Relaxed structures: amorphous SiO2/HfO2 with an oxide layer of 50% Li and 50% Y

Each slab has the added oxide between SiO2 below and HfO2 above. Learned potentials melted, quenched and relaxed it. DFT then relaxed only its middle, for up to 12 steps.

A slab (Hf24Li4O104Si24Y4), relaxed in r2SCAN:
160
Lattice="10.5 0 0 0 10.5 0 0 0 29" pbc="T T F"
O 8.34 2.939 5.436
O 9.342 5.638 5.675
O 2.795 9.296 5.866
O 4.373 0.968 6.024
O 0.444 3.66 6.034
O 0.24 7.899 5.999
Si 9.357 4.074 6.122
O 2.63 5.498 6.14
O 7.881 7.636 6.396
O 5.598 9.187 6.446
Si 9.432 7.019 6.543
O 2.979 3.093 6.641
O 5.832 3.13 6.564
Si 4.148 9.952 6.571
O 5.072 6.774 6.733
Si 1.552 8.604 6.739
Si 7.42 2.819 6.844
Si 1.805 4.212 6.766
Si 4.413 2.364 6.872
Si 6.339 7.835 7.01
Si 3.541 6.37 7.188
O 8.438 3.956 7.52
O 2.469 7.542 7.603
O 0.802 9.751 7.602
O 7.462 1.465 7.777
O 9.897 6.681 8.083
O 1.189 4.68 8.222
O 3.784 10.035 8.164
O 4.423 2.023 8.46
O 3.766 5.393 8.463
O 6.7 7.83 8.588
Si 0.62 0.262 8.841
O 9.77 1.144 8.828
O 1.883 1.278 8.842
Si 3.447 0.871 9.025
Si 0.252 5.694 9.083
Si 8.202 1.289 9.232
Si 4.386 5.427 9.946
O 1.185 6.722 9.919
O 7.513 0.008 9.975
O 5.948 5.802 10.033
Si 6.684 7.241 10.06
O 7.947 2.58 10.201
O 9.865 4.964 10.186
O 0.731 9.938 10.275
O 3.694 0.508 10.554
O 8.174 6.932 10.58
O 4.136 4.019 10.677
O 3.685 6.652 10.74
O 6.035 8.421 10.943
Si 2.155 6.779 11.177
Si 6.767 9.854 11.312
Si 9.055 5.772 11.352
Li 9.27 8.403 11.645
Si 7.748 3.067 11.755
Si 1.273 9.708 11.797
O 1.971 8.201 11.934
O 5.634 0.286 11.973
Si 4.625 3.506 12.143
O 8.225 4.602 12.052
Si 3.977 0.604 12.227
O 6.184 3.218 12.163
O 1.845 5.615 12.271
O 9.851 6.719 12.349
O 7.947 9.457 12.327
O 2.305 0.204 12.512
O 3.84 2.198 12.576
O 8.484 2.067 12.742
O 0.027 9.53 12.788
O 4.19 4.681 13.219
Si 2.617 5.017 13.605
Y 8.972 0.339 13.78
Y 0.676 7.417 13.938
O 4.14 10.462 13.927
O 1.798 3.794 14.188
Li 7.564 8.341 14.163
O 2.729 6.354 14.532
O 7.004 10.245 14.565
O 0.051 1.63 14.918
O 6.933 6.641 14.874
Si 5.472 10.438 14.884
O 10.363 5.473 14.988
O 9.359 8.074 15.105
Y 1.995 0.59 15.327
Y 4.796 6.637 15.28
O 1.297 9.014 15.386
O 5.341 1.43 15.624
Hf 0.344 3.479 15.581
Li 6.597 3.55 15.632
Hf 8.651 6.138 15.751
O 5.108 9.107 15.846
O 5.028 4.685 16.159
O 8.477 4.103 16.272
O 2.037 2.693 16.559
Hf 10.381 8.87 16.845
O 8.885 10.206 17.151
O 0.942 0.111 17.296
O 4.196 7.077 17.437
O 9.394 7.058 17.402
Hf 5.01 1.699 17.524
O 3.591 0.163 17.589
O 10.389 3.277 17.685
O 6.503 3.042 17.94
Hf 5.026 8.948 17.864
Li 10.285 1.371 17.968
Hf 5.265 4.75 18.065
O 7.068 5.601 18.088
O 6.042 0.287 18.414
Hf 8.499 3.67 18.354
O 1.668 5.305 18.431
O 1.333 8.355 18.413
O 3.944 3.066 18.493
Hf 1.871 3.298 18.483
O 6.779 8.394 18.571
Hf 2.674 6.859 18.925
Hf 2.099 10.25 18.9
Hf 7.978 10.353 18.875
Hf 8.222 6.994 19.008
O 8.796 1.724 19.212
O 1.443 1.578 19.354
O 3.747 8.806 19.444
O 9.178 5.208 19.471
O 4.149 5.518 19.525
O 9.194 8.808 19.475
O 2.658 0.014 21.086
O 7.909 0.013 21.076
O 2.658 3.512 21.085
O 7.91 3.512 21.075
O 2.659 7.011 21.086
O 7.91 7.011 21.075
O 5.184 0.007 21.28
O 10.436 0.007 21.276
O 5.184 3.507 21.28
O 10.437 3.509 21.275
O 5.184 7.007 21.278
O 10.437 7.009 21.273
Hf 4.071 1.758 21.572
Hf 9.323 1.758 21.56
Hf 4.071 5.257 21.572
Hf 9.323 5.258 21.56
Hf 4.072 8.757 21.57
Hf 9.324 8.757 21.559
Hf 1.406 0.007 22.668
Hf 6.66 0.006 22.662
Hf 1.406 3.507 22.668
Hf 6.66 3.507 22.662
Hf 1.405 7.007 22.667
Hf 6.66 7.006 22.661
O 2.7 1.761 23.044
O 7.953 1.76 23.032
O 2.7 5.258 23.043
O 7.953 5.259 23.03
O 2.701 8.76 23.042
O 7.952 8.759 23.029
O 0.26 1.758 23.088
O 5.513 1.757 23.093
O 0.259 5.259 23.089
O 5.513 5.257 23.093
O 0.259 8.756 23.09
O 5.513 8.756 23.093

A slab (Hf24Li4O104Si24Y4), relaxed in r2SCAN:
160
Lattice="10.5 0 0 0 10.5 0 0 0 28" pbc="T T F"
O 6.88 1.986 5.234
O 9.453 3.037 5.223
O 0.9 5.006 5.327
O 8.8 5.603 5.448
O 7.811 8.13 5.469
O 8.746 0.333 5.607
O 3.539 5.602 5.625
O 6.226 5.941 5.727
Si 8.409 1.913 5.809
Si 9.922 4.499 5.843
O 1.839 7.519 5.838
O 4.389 0.881 5.886
O 4.967 3.49 5.932
Si 2.026 5.938 6.091
Si 7.684 6.596 6.07
O 2.057 10.131 6.138
Si 5.539 1.998 6.156
Si 4.941 5.082 6.243
O 10.185 8.838 6.156
Si 8.664 9.329 6.217
Si 1.22 8.806 6.58
Si 3.386 0.126 6.927
O 8.416 2.32 7.381
O 10.035 4.465 7.472
O 3.985 9.291 7.613
O 5.978 1.661 7.702
O 1.813 5.718 7.691
O 7.998 6.759 7.684
O 8.048 9.364 7.737
O 4.933 5.23 7.847
O 3.024 1.074 8.171
O 1.264 8.725 8.202
O 1.68 3.224 8.269
Si 0.859 4.606 8.386
O 5.887 7.891 8.396
Si 7.259 2.281 8.496
Si 7.469 8.053 8.537
Si 4.512 8.521 8.914
O 6.869 3.778 8.994
Si 1.96 1.923 9.148
Li 4.769 1.318 9.194
Si 5.308 4.349 9.214
O 0.897 0.699 9.352
O 3.588 7.279 9.427
O 4.441 3.068 9.565
Si 0.992 9.565 9.571
O 7.566 1.262 9.701
O 0.561 4.804 9.941
O 7.777 8.199 10.117
O 4.638 9.582 10.139
O 10.115 9.057 10.153
O 5.207 5.494 10.424
O 2.077 2.627 10.676
O 2.122 9.241 10.663
Si 3.88 6.368 10.763
Si 1.558 4.185 11.076
Si 8.131 1.334 11.212
O 2.742 5.287 11.212
Si 8.89 8.799 11.163
O 9.346 2.4 11.311
Si 3.573 9.221 11.387
O 8.526 10.345 11.742
O 3.933 7.629 11.883
Li 3.743 1.63 12.012
O 6.958 1.82 12.192
O 0.642 4.037 12.394
O 9.174 7.929 12.438
O 3.713 10.312 12.476
Si 9.629 3.406 12.592
O 8.513 4.619 12.574
O 6.491 6.565 13.433
O 4.716 2.011 13.538
Si 6.277 2.307 13.572
Si 7.301 5.201 13.564
O 6.236 3.955 13.677
O 9.589 2.531 13.936
Li 3.352 0.413 14.223
O 3.503 5.662 14.301
Y 4.439 7.454 14.413
Y 8.991 0.341 14.502
Y 9.007 7.556 14.554
O 7.076 1.747 14.847
Y 3.982 3.713 14.788
O 2.96 9.154 14.94
O 7.563 9.166 14.891
O 2.483 2.017 15.023
O 8.145 5.398 14.967
O 10.421 9.211 14.952
Li 9.356 3.857 15.325
Hf 1.561 8.936 16.239
O 5.587 3.813 16.548
O 0.298 7.085 16.517
O 5.587 7.395 16.506
O 8.444 0.451 16.611
O 0.357 3.88 16.638
O 2.849 7.196 16.63
O 2.926 4.02 16.728
O 8.132 7.314 16.731
O 5.761 0.298 16.769
O 0.82 0.387 16.773
Hf 1.705 2.238 16.762
O 8.137 3.714 16.791
Hf 7.054 9.119 16.861
Hf 7.037 2.008 17.006
Hf 7.118 5.526 16.967
Hf 1.733 5.617 17.136
O 3.219 9.29 17.889
O 3.294 1.926 18.019
Hf 4.28 7.433 18.115
Hf 9.802 0.296 18.214
Hf 4.384 3.877 18.218
Hf 9.613 7.374 18.219
Hf 4.441 0.276 18.274
Hf 9.575 3.732 18.281
O 8.477 9.148 18.348
O 8.502 5.551 18.432
O 8.486 1.978 18.517
O 5.777 5.548 18.565
O 3.241 5.641 18.559
O 0.478 8.983 18.598
O 0.51 2.136 18.671
O 5.766 2.165 18.665
O 0.503 5.596 18.712
O 5.716 9.004 18.666
O 4.615 0.327 20.334
O 9.864 0.325 20.33
O 4.614 3.825 20.335
O 9.863 3.82 20.326
O 4.614 7.325 20.333
O 9.862 7.323 20.326
O 1.895 0.323 20.525
O 7.145 0.329 20.529
O 1.894 3.826 20.522
O 7.143 3.827 20.528
O 1.893 7.324 20.526
O 7.143 7.328 20.534
Hf 0.779 2.074 20.807
Hf 6.029 2.078 20.817
Hf 0.781 5.573 20.808
Hf 6.031 5.577 20.819
Hf 0.781 9.074 20.81
Hf 6.032 9.078 20.817
Hf 3.367 0.324 21.917
Hf 8.618 0.327 21.917
Hf 3.365 3.824 21.917
Hf 8.619 3.824 21.915
Hf 3.368 7.323 21.918
Hf 8.621 7.325 21.918
O 2.222 2.077 22.333
O 4.665 2.074 22.294
O 7.474 2.078 22.342
O 9.917 2.075 22.287
O 2.222 5.574 22.339
O 4.665 5.576 22.293
O 7.476 5.575 22.344
O 9.917 5.572 22.283
O 2.223 9.075 22.34
O 4.665 9.074 22.29
O 7.475 9.081 22.344
O 9.917 9.07 22.286

A slab (Hf24Li4O104Si24Y4), relaxed in r2SCAN:
160
Lattice="10.5 0 0 0 10.5 0 0 0 29" pbc="T T F"
O 8.882 0.385 5.376
O 0.942 1.291 5.469
O 3.593 0.827 5.603
O 0.524 9.231 5.598
O 6.196 0.616 5.688
O 0.556 6.672 5.83
Si 10.387 0.167 5.956
O 2.601 3.229 6.111
Si 7.65 1.052 6.221
Si 2.325 1.642 6.212
O 7.774 2.646 6.169
O 9.667 4.363 6.327
O 2.803 8.039 6.335
O 5.389 7.23 6.518
Si 1.197 8.036 6.451
Si 4.857 0.524 6.586
O 7.023 5.058 6.591
Si 8.195 3.984 6.948
O 4.294 5.002 6.923
Si 0.125 5.529 6.896
Si 5.708 5.776 7.179
Si 4.173 8.086 7.195
Si 2.924 4.26 7.326
O 4.696 9.592 7.288
O 10.269 0.291 7.566
O 1.544 5.079 7.556
O 7.701 0.554 7.773
O 2.305 1.253 7.815
O 4.858 1.587 7.844
O 9.619 6.216 7.99
O 0.794 8.129 8.048
O 8.339 3.732 8.544
O 8.791 8.791 8.47
Si 8.999 10.402 8.476
Si 3.509 1.893 8.722
O 3.242 3.494 8.731
O 3.883 7.493 8.689
Si 9.894 7.629 8.727
O 5.988 5.991 8.767
Si 5.025 6.912 9.716
O 9.388 0.376 9.979
Si 8.115 3.542 10.134
O 3.408 1.357 10.246
O 10.143 7.498 10.295
O 5.399 8.285 10.456
O 7.714 2.08 10.642
O 6.867 4.421 10.728
Li 2.771 5.058 10.705
O 9.508 4.148 10.771
O 4.557 5.835 10.849
O 7.227 9.899 10.807
O 1.696 3.315 11.004
Li 3.901 9.806 10.955
Si 8.257 0.612 11.175
O 4.318 3.45 11.404
O 1.112 5.702 11.391
Si 3.023 2.441 11.478
Si 6.665 8.537 11.507
Si 0.448 4.19 11.637
Si 5.454 4.6 11.559
Si 0.419 7.219 11.702
O 7.477 7.198 11.68
O 1.578 8.355 11.89
O 8.526 0.64 12.736
O 2.754 1.749 12.841
O 3.762 9.537 12.788
Y 8.401 5.417 12.874
O 9.911 7.036 12.916
O 5.972 4.869 13.031
O 6.114 8.983 12.963
O 10.442 3.936 13.095
O 5.484 1.232 13.295
Si 2.355 8.843 13.294
Si 5.154 10.176 13.771
O 2.598 7.452 14.07
O 1.468 9.892 14.13
O 3.33 4.198 14.191
Y 7.45 1.655 14.512
Hf 3.845 2.287 14.498
O 8.154 3.745 14.502
O 7.632 6.393 14.638
Y 8.037 8.489 14.555
O 6.505 10.098 14.944
O 4.102 0.057 15.007
Hf 6.229 5.031 15.142
Hf 2.638 5.801 15.123
O 10.191 1.067 15.266
Y 10.268 3.339 15.365
O 0.769 5.247 15.403
O 9.999 8.79 15.38
Si 0.424 10.121 15.392
O 5.515 3.063 15.509
O 4.727 6.192 15.788
Li 10.313 6.831 15.876
O 2.741 2.002 16.062
O 7.632 1.244 16.714
O 7.629 8.455 16.734
O 1.365 10.035 16.79
Hf 3.337 0.254 16.926
O 6.869 4.686 16.995
O 2.428 6.543 17.015
O 4.68 8.949 17.13
Hf 6.399 10.073 17.053
O 5.067 1.179 17.519
O 9.461 3.37 17.559
Hf 5.453 3.2 17.712
Hf 4.292 6.975 17.726
O 9.729 6.377 17.881
O 4.334 4.791 18.14
O 9.454 10.135 18.081
Hf 8.756 1.53 18.445
Hf 8.332 4.919 18.357
Hf 8.655 8.272 18.533
O 2.682 0.854 18.719
Hf 1.264 6.683 18.73
O 2.825 8.128 18.765
O 7.122 3.036 18.877
O 7.205 6.62 18.899
O 7.079 9.883 18.917
Hf 0.888 10.227 18.904
O 1.749 4.793 19.075
O 0.111 1.507 19.207
Li 1.09 3.049 19.173
O 0.141 8.311 19.253
O 4.695 2.909 19.802
O 4.671 6.649 19.817
O 4.645 10 20.116
Hf 3.392 4.663 20.299
O 8.208 4.739 20.422
O 8.112 1.292 20.465
O 8.127 8.288 20.537
Hf 3.655 1.224 20.587
O 2.226 6.594 20.646
O 2.127 9.959 20.644
O 2.324 2.923 20.666
Hf 3.686 8.304 20.676
Hf 6.594 3.01 20.892
Hf 6.594 6.514 20.891
Hf 6.594 10.011 20.895
O 5.704 1.261 21.517
O 10.179 3.001 21.548
O 5.706 4.761 21.51
O 5.703 8.261 21.518
O 10.178 6.507 21.551
O 10.178 10.005 21.559
Hf 9.116 1.259 22.264
Hf 9.118 4.76 22.251
Hf 9.116 8.259 22.26
O 2.756 1.257 22.437
O 2.759 4.761 22.436
O 2.76 8.259 22.448
Hf 1.43 3.006 22.484
Hf 1.431 6.508 22.486
Hf 1.431 10.005 22.49
O 7.902 3.009 22.611
O 7.9 6.503 22.607
O 7.899 10.005 22.617
O 0.391 1.259 23.333
O 0.391 4.754 23.324
O 0.39 8.254 23.331

A slab (Hf24Li4O104Si24Y4), relaxed in r2SCAN:
160
Lattice="10.5 0 0 0 10.5 0 0 0 28" pbc="T T F"
O 8.595 2.858 5.182
O 10.207 0.818 5.446
O 0.786 3.398 5.358
O 5.875 2.416 5.503
O 2.65 5.409 5.521
O 3.262 2.797 5.657
O 3.583 8.041 5.73
O 1.741 9.798 5.722
Si 10.053 2.413 5.784
O 4.184 0.282 5.942
Si 7.246 3.088 6.083
Si 2.167 3.931 6.062
O 9.866 8.601 6.141
Si 4.482 1.883 6.188
O 5.073 6.066 6.294
Si 3.532 6.531 6.334
O 7.477 7.368 6.332
Si 3.209 9.513 6.318
Si 0.245 10.005 6.256
O 7.181 4.684 6.366
Si 6.567 6.095 6.869
Si 8.673 8.107 7.165
O 10.048 2.59 7.394
O 7.49 2.323 7.492
O 2.063 4.099 7.696
O 4.572 2.184 7.777
O 0.291 10.341 7.847
O 2.935 6.519 7.855
O 3.147 9.309 7.92
O 8.343 9.506 7.959
Si 8.811 2.454 8.414
O 8.938 7.068 8.434
O 6.499 6.269 8.49
Si 2.335 5.307 8.767
Si 9.527 10.202 8.856
Si 4.987 1.454 9.217
O 9.216 1.204 9.299
O 6.573 8.449 9.317
O 6.347 0.547 9.441
Si 7.578 7.148 9.393
Li 4.623 6.932 9.451
O 8.684 3.633 9.551
O 3.676 4.892 9.579
Si 3.123 9.536 9.561
O 3.752 0.529 9.701
O 1.185 5.717 9.743
O 5.198 2.743 10.147
Si 7.024 9.755 10.171
O 1.578 9.583 10.284
O 8.732 9.647 10.259
O 3.923 8.421 10.358
Si 4.002 3.703 10.667
O 8.035 7.063 10.888
O 2.742 2.843 11.086
Si 9.079 3.9 11.141
O 9.807 5.341 11.296
Si 0.83 5.809 11.34
O 1.168 7.344 11.732
Si 1.13 8.95 11.735
O 6.67 9.485 11.724
O 9.979 2.735 11.779
O 4.683 4.604 11.814
O 7.718 4.215 12.019
Li 4.854 8.704 12.039
Li 9.505 0.92 12.303
O 10.147 9.315 12.275
O 1.577 4.957 12.452
Hf 8.224 8.266 12.547
Y 1.568 2.757 12.833
O 2.045 9.495 12.982
O 6.949 6.729 13.108
Si 7.296 5.17 13.247
Si 4.472 4.765 13.383
O 4.253 6.32 13.684
Li 2.283 6.005 13.836
O 0.085 1.074 13.868
O 5.981 4.341 13.927
O 3.331 3.865 14.042
O 3.058 1.212 14.093
O 9.332 7.435 14.056
O 8.179 9.863 14.054
O 4.306 9.201 14.19
Si 2.945 10.123 14.248
O 8.161 4.981 14.629
Y 10.477 9.373 14.646
O 8.604 2.404 15.081
Si 10.176 1.896 15.21
Hf 4.511 7.543 15.294
O 0.935 2.854 15.505
Hf 7.596 0.468 15.588
O 6.016 1.741 15.591
O 2.584 6.694 15.56
O 2.091 9.725 15.586
Hf 6.909 3.578 15.745
Hf 8.533 6.681 15.813
Y 3.194 2.661 15.862
O 6.479 7.196 15.962
O 9.825 0.652 16.301
O 9.628 8.34 16.368
O 5.025 4.089 16.454
O 10.139 5.472 16.58
O 6.395 9.831 16.615
Hf 1.514 6.111 17.093
O 3.745 1.028 17.234
O 4.324 8.152 17.178
O 7.662 4.486 17.305
O 7.611 1.588 17.57
O 2.758 4.711 17.775
O 1.416 7.939 17.766
Y 2.808 9.559 17.835
Hf 5.625 1.032 17.894
Hf 6.387 8.181 17.938
O 8.178 6.996 17.973
Hf 9.302 0.905 18.423
Hf 4.663 4.659 18.352
Hf 9.288 4.71 18.38
Hf 9.849 8.224 18.372
O 8.293 9.628 18.484
O 10.088 2.898 18.678
O 5.543 6.384 18.818
O 0.354 10.051 18.843
O 5.413 2.859 18.871
O 0.091 6.23 18.927
O 5.414 9.835 18.912
O 4.113 1.131 20.528
O 9.364 1.137 20.522
O 4.109 4.635 20.526
O 9.358 4.637 20.523
O 4.112 8.135 20.529
O 9.361 8.129 20.526
O 1.389 1.13 20.724
O 6.641 1.131 20.715
O 1.387 4.632 20.729
O 6.637 4.631 20.716
O 1.389 8.125 20.727
O 6.638 8.132 20.717
Hf 0.274 2.881 21.01
Hf 5.523 2.881 21.007
Hf 0.273 6.378 21.016
Hf 5.522 6.381 21.006
Hf 0.276 9.879 21.009
Hf 5.522 9.882 21.01
Hf 2.86 1.129 22.113
Hf 8.11 1.131 22.105
Hf 2.861 4.629 22.114
Hf 8.107 4.631 22.107
Hf 2.86 8.128 22.116
Hf 8.108 8.13 22.108
O 1.712 2.88 22.54
O 4.153 2.88 22.48
O 6.96 2.881 22.533
O 9.401 2.883 22.478
O 1.714 6.378 22.546
O 4.156 6.381 22.482
O 6.961 6.382 22.531
O 9.402 6.38 22.487
O 1.712 9.877 22.539
O 4.154 9.883 22.485
O 6.961 9.882 22.534
O 9.402 9.884 22.476

A slab (Hf24Li4O104Si24Y4), relaxed in r2SCAN:
160
Lattice="10.5 0 0 0 10.5 0 0 0 28" pbc="T T F"
O 2.804 2.815 5.093
O 8.186 3.61 5.075
O 5.684 2.677 5.241
O 4.209 0.537 5.304
O 9.304 6.249 5.331
O 0.268 4.088 5.414
O 7.726 0.898 5.459
O 0.856 7.983 5.516
Si 4.201 2.12 5.666
Si 7.235 2.443 5.749
Si 9.264 4.665 5.748
O 6.186 9.282 5.737
O 3.549 8.567 5.824
O 8.827 8.846 5.757
Si 1.425 3.113 5.985
Si 9.853 7.605 6.067
Si 4.667 9.713 6.125
Si 7.643 9.903 6.15
O 0.707 1.694 6.379
Si 2.077 8.446 6.5
O 1.689 9.894 7.104
O 4.124 2.274 7.272
O 8.797 4.752 7.302
O 7.365 2.613 7.371
O 1.978 3.761 7.37
Si 0.971 0.713 7.662
O 2.145 7.383 7.732
O 10.065 7.369 7.694
O 4.688 10.034 7.713
O 7.71 10.076 7.761
Si 2.926 2.761 8.239
O 4.601 7.399 8.167
Si 7.881 3.848 8.289
O 10.11 0.345 8.424
Li 4.936 5.716 8.454
O 1.993 1.491 8.669
Si 0.854 7.152 8.697
O 6.63 4.706 8.825
Si 4.968 8.752 8.807
Si 8.664 10.438 9.002
O 0.817 5.672 9.331
O 6.484 8.424 9.425
O 3.727 3.26 9.548
O 8.86 3.405 9.504
O 7.897 1.102 9.831
Li 5.507 2.188 10.012
O 0.821 8.203 9.964
O 8.759 9.253 10.137
O 4.297 9.369 10.219
O 4.351 5.514 10.533
Si 8.25 2.447 10.676
Si 7.345 8.736 10.731
Si 3.469 4.235 10.862
Y 6.472 5.222 10.943
Si 0.742 5.298 10.907
O 1.871 4.129 11.117
O 6.854 3.078 11.163
O 4.588 1.167 11.458
Si 4.947 10.072 11.506
O 9.803 5.212 11.564
Si 0.89 8.045 11.592
O 6.552 9.868 11.589
O 7.357 7.381 11.69
O 9.334 2.183 11.825
O 1.485 6.505 11.799
O 4.198 3.543 12.16
O 1.991 9.102 12.225
O 10.151 8.07 12.577
Si 4.17 2.053 12.789
O 4.381 9.64 12.961
O 6.261 5.566 13.116
Li 1.338 0.325 13.243
Si 6.993 6.983 13.291
Si 9.541 2.451 13.415
Si 3.049 8.848 13.449
O 2.748 1.692 13.497
Y 10.27 6.059 13.618
O 10.388 3.803 13.737
O 3.35 7.342 13.808
O 10.492 1.249 14.03
O 5.163 1.773 14.049
Li 5.649 3.954 14.132
O 6.273 8.117 14.172
O 8.215 2.324 14.322
O 8.288 6.777 14.274
O 2.577 9.762 14.712
Y 1.657 3.238 14.933
O 3.804 4.213 14.871
O 1.477 5.544 15.109
Hf 3.934 0.655 15.258
Hf 3.393 6.007 15.269
Y 9.097 0.999 15.742
Hf 7.208 7.705 15.922
O 5.554 6.481 16.307
O 3.002 1.917 16.439
O 7.846 9.593 16.404
O 0.219 2.423 16.49
O 4.77 9.978 16.648
O 8.6 6.513 16.795
O 3.263 6.203 17.317
O 10.215 9.779 17.377
O 8.388 2.342 17.584
O 5.217 2.669 17.83
Hf 5.19 6.214 18.224
O 6.753 7.991 18.207
Hf 3.256 2.501 18.375
Hf 10.428 2.574 18.355
O 1.57 3.932 18.401
Hf 8.364 9.58 18.372
Hf 5.185 9.708 18.506
O 6.756 4.894 18.641
Hf 8.443 6.061 18.625
O 1.558 1.186 18.684
Hf 6.882 2.625 18.741
O 6.797 0.424 18.771
Hf 2.103 5.894 18.837
O 1.462 7.8 18.817
Hf 0.895 9.758 18.901
O 9.528 4.432 19.132
O 4.093 0.75 19.204
O 3.967 4.644 19.169
O 4.362 7.874 19.167
O 9.271 7.926 19.223
O 9.589 0.681 19.258
O 2.775 2.622 20.796
O 8.026 2.63 20.799
O 2.78 6.128 20.795
O 8.028 6.127 20.801
O 2.778 9.634 20.799
O 8.029 9.627 20.8
O 0.053 2.628 20.995
O 5.304 2.626 20.993
O 0.056 6.126 20.989
O 5.306 6.128 20.997
O 0.055 9.627 20.997
O 5.308 9.628 20.99
Hf 4.189 0.876 21.283
Hf 9.441 0.877 21.283
Hf 4.193 4.377 21.279
Hf 9.44 4.377 21.284
Hf 4.194 7.879 21.281
Hf 9.442 7.876 21.284
Hf 1.527 2.626 22.383
Hf 6.774 2.626 22.383
Hf 1.528 6.125 22.378
Hf 6.778 6.126 22.387
Hf 1.528 9.627 22.385
Hf 6.777 9.627 22.383
O 2.822 4.376 22.749
O 0.379 0.878 22.811
O 2.82 0.878 22.759
O 5.628 0.876 22.81
O 8.069 0.879 22.754
O 0.381 4.38 22.809
O 5.63 4.377 22.808
O 8.071 4.379 22.759
O 0.381 7.874 22.81
O 2.822 7.879 22.751
O 5.63 7.88 22.811
O 8.072 7.877 22.757

A slab (Hf24Li4O104Si24Y4), relaxed in r2SCAN:
160
Lattice="10.5 0 0 0 10.5 0 0 0 28" pbc="T T F"
O 7.322 1.73 5.049
O 6.641 9.567 5.129
O 9.236 10.458 5.158
O 7.495 7.1 5.315
O 0.609 8.67 5.274
O 7.77 4.581 5.367
O 1.306 0.767 5.518
Si 7.697 0.242 5.601
O 10.034 6.24 5.58
O 4.83 7.526 5.717
O 2.22 6.694 5.775
Si 0.179 10.134 5.812
Si 6.352 8.117 5.861
O 3.028 2.708 5.988
Si 7.357 3.101 5.956
Si 8.454 5.959 5.957
O 4.219 4.967 6.077
Si 0.727 7.261 6.075
Si 3.73 6.478 6.341
O 5.844 3.1 6.573
Si 1.938 1.7 6.69
Si 4.263 3.494 6.744
O 8.655 2.882 6.884
O 7.672 0.173 7.236
O 6.643 8.289 7.444
O 0.143 10.117 7.443
O 0.671 2.4 7.491
O 8.443 6.073 7.59
O 0.541 7.594 7.675
O 2.887 0.908 7.776
O 3.634 6.554 7.939
Si 9.725 2.888 8.072
Si 7.491 9.409 8.244
O 3.903 3.24 8.336
Si 0.024 8.908 8.523
O 10.012 4.357 8.706
O 8.902 8.819 8.738
Li 3.901 9.755 8.714
Si 8.737 5.342 9.017
Si 3.378 1.889 9.1
O 9.137 1.955 9.253
O 7.571 4.217 9.309
Si 3.48 6.741 9.531
O 6.603 9.892 9.499
O 4.532 0.852 9.7
O 3.052 8.369 9.722
O 0.668 9.206 9.925
Si 8.047 2.875 10.114
O 2.312 2.144 10.233
O 4.964 6.707 10.186
O 6.732 2.008 10.279
O 2.483 5.785 10.276
O 8.941 6.291 10.296
Si 6.006 0.594 10.405
Li 0.641 0.947 10.435
Si 1.999 8.849 10.903
O 8.874 3.369 11.367
O 2.075 10.314 11.536
Si 5.328 7.117 11.711
Si 8.499 6.825 11.823
O 6.902 7.046 11.805
O 6.073 0.218 11.943
O 4.704 8.572 12.049
O 10.106 1.174 12.141
O 1.617 7.82 12.062
O 9.236 8.168 12.19
Y 2.035 5.404 12.365
Y 2.543 1.84 12.518
Si 9.872 2.732 12.51
O 0.845 3.453 12.505
O 4.601 6.082 12.753
O 8.735 5.63 12.921
Y 0.121 9.598 12.975
O 3.755 3.757 13.091
Si 5.307 9.762 13.052
O 4.069 0.245 13.497
O 6.474 4.331 13.628
Si 4.887 4.749 13.723
O 8.955 3.135 13.811
Si 8.09 4.526 13.947
O 1.447 0.635 14.058
O 6.11 9.134 14.244
O 1.647 5.977 14.377
O 0.209 8.688 14.992
Li 5.223 7.79 15.143
Hf 2.89 0.098 15.165
O 4.569 5.312 15.225
O 8.318 5.012 15.469
Hf 1.621 7.414 15.547
O 3.381 8.521 15.468
O 3.396 1.905 15.701
Y 9.248 8.807 16.898
O 0.167 6.936 17.011
O 2.19 10.05 17.049
O 5.379 3.588 17.216
O 10.364 3.584 17.222
Hf 9.279 5.29 17.159
Hf 4.301 5.376 17.204
O 5.266 7.3 17.161
O 10.085 0.182 17.328
O 4.817 0.145 17.386
O 2.707 6.845 17.442
O 8.09 6.967 17.449
Hf 3.892 2.158 17.538
Li 9.317 1.852 17.686
Hf 3.769 8.813 17.674
O 2.865 4.074 17.843
O 7.497 1.763 18.317
O 7.503 9.2 18.297
O 2.29 1.717 18.637
O 8.049 4.709 18.594
Hf 1.001 0.08 18.673
Hf 1.081 3.44 18.739
Hf 6.597 7.294 18.677
Hf 6.336 0.198 18.761
Hf 6.589 3.485 18.819
Hf 1.175 7.21 18.846
O 5.339 5.458 19.087
O 10.354 8.717 19.132
O 0.255 5.374 19.212
O 2.434 8.805 19.166
O 10.402 1.847 19.331
O 5.101 1.922 19.308
O 5.171 8.822 19.271
O 1.107 0.094 20.907
O 6.356 0.095 20.897
O 1.106 3.592 20.904
O 6.354 3.597 20.897
O 1.108 7.098 20.903
O 6.356 7.094 20.895
O 3.829 0.098 21.09
O 9.082 0.095 21.097
O 3.825 3.595 21.089
O 9.08 3.597 21.096
O 3.83 7.096 21.096
O 9.078 7.098 21.091
Hf 4.945 1.847 21.376
Hf 10.197 1.846 21.389
Hf 4.942 5.345 21.378
Hf 10.193 5.349 21.382
Hf 4.945 8.847 21.376
Hf 10.197 8.846 21.387
Hf 2.363 0.095 22.488
Hf 7.609 0.094 22.483
Hf 2.359 3.594 22.486
Hf 7.606 3.595 22.483
Hf 2.359 7.095 22.487
Hf 7.606 7.095 22.482
O 6.313 1.848 22.85
O 1.064 1.847 22.864
O 3.508 1.846 22.905
O 8.754 1.845 22.909
O 1.061 5.35 22.855
O 3.503 5.342 22.907
O 6.309 5.346 22.854
O 8.751 5.348 22.906
O 1.067 8.845 22.862
O 3.509 8.849 22.906
O 6.313 8.847 22.851
O 8.755 8.843 22.91
